Relaxed structures: I4/mmm In(101) on Cmcm Pd3S(001)

8 cells of In(101) on 4 of Pd3S(001), with [15-1] along [130]; the film is strained by +4.8% and −1.2% in the plane and −2.7% along its normal. The learned potential PET-MAD placed the film on the substrate, for up to three pairs of terminations. DFT then relaxed up to 6 Å on each side of the interface, with the rest of the substrate held and the rest of the film rigid, and the same atoms of each slab alone.

The interface (In40Pd48S16), relaxed in r2SCAN+rVV10:
104
Lattice="-1.7491 8.6664 0 -9.1092 0 0 0 0 38.4" pbc="T T F"
S -5.477 1.27 7.641
S -0.922 1.27 7.641
S -8.628 5.603 7.641
S -4.074 5.603 7.641
Pd -7.691 1.893 7.896
Pd -3.136 1.893 7.896
Pd -5.384 3.571 7.898
Pd -0.829 3.571 7.898
Pd -6.288 6.226 7.896
Pd -1.733 6.226 7.896
Pd -8.536 7.904 7.898
Pd -3.981 7.904 7.898
Pd -7.682 4.307 9.311
Pd -3.127 4.307 9.311
Pd -10.834 8.64 9.311
Pd -6.279 8.64 9.311
Pd -6.806 0.668 10.883
Pd -2.252 0.668 10.883
Pd -9.044 2.351 10.884
Pd -4.49 2.351 10.884
S -6.714 2.979 10.905
S -2.16 2.979 10.905
Pd -9.958 5.002 10.883
Pd -5.404 5.002 10.883
Pd -7.642 6.684 10.884
Pd -3.087 6.684 10.884
S -9.866 7.312 10.905
S -5.312 7.312 10.905
Pd -4.555 0 12.455
Pd 0 0 12.455
Pd -7.706 4.333 12.455
Pd -3.152 4.333 12.455
S -5.529 1.356 14.02
S -0.961 1.371 14.027
Pd -7.77 2.009 13.98
Pd -0.935 3.699 13.999
S -8.703 5.697 14.007
S -4.145 5.733 14.009
Pd -6.386 6.339 14.011
Pd -1.833 6.35 13.996
Pd -8.624 8.031 14.004
Pd -3.234 2.022 14.052
Pd -5.462 3.71 14.068
Pd -4.078 8.061 14.059
Pd -9.081 0.009 15.593
Pd -7.776 4.314 15.576
Pd -3.159 4.429 15.607
Pd -6.37 8.64 15.609
Pd -2.282 0.598 16.922
S -6.712 2.939 17.035
S -2.159 2.912 17.007
Pd -4.466 2.349 17.133
S -9.905 7.221 17.087
Pd -6.832 0.601 17.153
Pd -9.96 4.856 17.235
Pd -5.409 4.985 17.199
Pd -7.661 6.623 17.162
S -5.385 7.334 17.299
Pd -3.052 6.708 17.463
Pd -9.168 2.08 17.897
Pd -7.676 4.247 18.803
Pd -3.166 4.189 18.804
Pd -4.592 0.191 18.96
Pd -10.238 8.304 19.27
In -1.805 0.697 19.564
In -6.861 1.744 19.741
In -8.157 6.676 19.865
In -5.443 4.965 20.001
In -0.813 3.752 20.093
In -2.701 6.361 20.268
In -4.044 2.332 20.651
In -5.691 7.646 21.311
In -9.899 8.615 21.982
In -7.871 3.188 22.655
In -1.801 2.499 22.8
In -4.939 4.38 23.023
In -1.708 5.52 22.999
In -5.416 0.997 23.115
In -7.774 6.296 23.052
In -3.518 8.21 23.071
In -3.473 0.652 25.583
In -9.385 1.735 25.583
In -6.188 2.819 25.583
In -2.99 3.902 25.583
In -8.902 4.985 25.583
In -5.705 6.069 25.583
In -2.507 7.152 25.583
In -8.419 8.235 25.583
In -1.544 0.313 28.141
In -7.456 1.396 28.141
In -4.259 2.479 28.141
In -1.062 3.563 28.141
In -6.973 4.646 28.141
In -3.776 5.729 28.141
In -9.688 6.813 28.141
In -6.491 7.896 28.141
In -5.541 1.029 30.794
In -2.344 2.112 30.794
In -8.256 3.196 30.794
In -5.059 4.279 30.794
In -1.861 5.362 30.794
In -7.773 6.445 30.794
In -4.576 7.529 30.794
In -10.488 8.612 30.794

The strained slab of I4/mmm In(101) alone (In40), relaxed in r2SCAN+rVV10:
40
Lattice="-1.7491 8.6664 0 -9.1092 0 0 0 0 24" pbc="T T F"
In -1.413 0.056 6.79
In -7.325 1.137 6.791
In -4.128 2.218 6.791
In -0.933 3.307 6.792
In -6.843 4.383 6.791
In -3.648 5.471 6.791
In -9.556 6.554 6.789
In -6.36 7.634 6.792
In -5.381 0.839 9.389
In -2.184 1.925 9.39
In -8.096 3.006 9.39
In -4.897 4.09 9.389
In -1.701 5.176 9.389
In -7.613 6.255 9.389
In -4.414 7.342 9.389
In -10.328 8.424 9.389
In -3.443 0.517 11.998
In -9.355 1.6 11.998
In -6.158 2.683 11.998
In -2.96 3.767 11.998
In -8.872 4.85 11.998
In -5.675 5.933 11.998
In -2.478 7.017 11.998
In -8.389 8.1 11.998
In -1.514 0.178 14.556
In -7.426 1.261 14.556
In -4.229 2.344 14.556
In -1.032 3.428 14.556
In -6.944 4.511 14.556
In -3.746 5.594 14.556
In -9.658 6.677 14.556
In -6.461 7.761 14.556
In -5.511 0.894 17.209
In -2.314 1.977 17.209
In -8.226 3.06 17.209
In -5.029 4.144 17.209
In -1.831 5.227 17.209
In -7.743 6.31 17.209
In -4.546 7.393 17.209
In -10.458 8.477 17.209

The interface (In40Pd48S16), relaxed in r2SCAN+rVV10:
104
Lattice="-1.7491 8.6664 0 -9.1092 0 0 0 0 38.4" pbc="T T F"
Pd -7.614 4.212 7.278
Pd -3.06 4.212 7.278
Pd -10.766 8.545 7.278
Pd -6.212 8.545 7.278
S -5.518 1.329 8.594
S -0.963 1.329 8.594
S -8.67 5.662 8.594
S -4.115 5.662 8.594
Pd -7.723 1.92 8.741
Pd -3.168 1.92 8.741
Pd -5.402 3.608 8.742
Pd -0.847 3.608 8.742
Pd -6.32 6.253 8.741
Pd -1.766 6.253 8.741
Pd -8.554 7.942 8.742
Pd -3.999 7.942 8.742
Pd -7.696 4.323 10.248
Pd -3.142 4.323 10.248
Pd -10.848 8.657 10.248
Pd -6.293 8.657 10.248
Pd -6.807 0.662 11.815
Pd -2.253 0.662 11.815
Pd -9.042 2.349 11.816
Pd -4.487 2.349 11.816
S -6.711 2.972 11.823
S -2.156 2.972 11.823
Pd -9.959 4.995 11.815
Pd -5.405 4.995 11.815
Pd -7.639 6.683 11.816
Pd -3.085 6.683 11.816
S -9.863 7.305 11.823
S -5.308 7.305 11.823
Pd -4.555 0 13.377
Pd 0 0 13.377
Pd -7.706 4.333 13.377
Pd -3.152 4.333 13.377
Pd -8.62 8.002 14.841
S -0.977 1.408 14.922
Pd -7.756 2.024 14.851
S -4.124 5.688 14.939
Pd -6.362 6.296 14.85
S -5.523 1.317 14.993
Pd -3.228 2.01 15.018
Pd -5.455 3.671 14.96
Pd -0.938 3.728 15.026
S -8.674 5.684 14.951
Pd -1.83 6.354 14.995
Pd -4.044 8.049 14.976
Pd -8.966 0.161 16.46
Pd -7.686 4.329 16.522
Pd -6.376 8.482 16.495
Pd -3.269 4.398 16.627
Pd -2.29 0.738 17.825
Pd -4.649 2.189 17.843
S -9.607 7.34 17.828
S -5.163 7.112 17.928
S -6.827 2.866 18.044
Pd -9.961 5.012 17.995
Pd -2.86 6.897 17.974
S -2.271 3.043 18.213
Pd -9.097 2.385 18.297
Pd -5.616 4.853 18.356
Pd -7.029 0.64 19.177
Pd -7.746 6.548 19.191
In -4.377 0.167 19.686
In -0.592 0.268 19.905
In -4.044 3.258 20.313
In -8.864 4.274 20.349
In -2.487 5.889 20.438
In -5.968 5.596 20.976
In -8.755 7.653 21.415
In -6.949 2.205 21.463
In -2.638 0.85 22.057
In -1.957 3.86 22.856
In -1.787 7.031 23.34
In -9.044 1.476 23.429
In -5.002 3.409 23.449
In -8.056 5.046 23.374
In -4.75 6.702 23.363
In -5.305 0.2 23.482
In -7.544 0.416 25.987
In -4.346 1.499 25.987
In -1.149 2.582 25.987
In -7.061 3.666 25.987
In -3.864 4.749 25.987
In -9.776 5.832 25.987
In -6.578 6.916 25.987
In -3.381 7.999 25.987
In -0.363 0.755 28.545
In -6.275 1.838 28.545
In -3.078 2.922 28.545
In -8.99 4.005 28.545
In -5.792 5.088 28.545
In -2.595 6.172 28.545
In -8.507 7.255 28.545
In -5.31 8.338 28.545
In -5.476 0.039 31.198
In -2.278 1.122 31.198
In -8.19 2.206 31.198
In -4.993 3.289 31.198
In -1.796 4.372 31.198
In -7.707 5.455 31.198
In -4.51 6.539 31.198
In -10.422 7.622 31.198
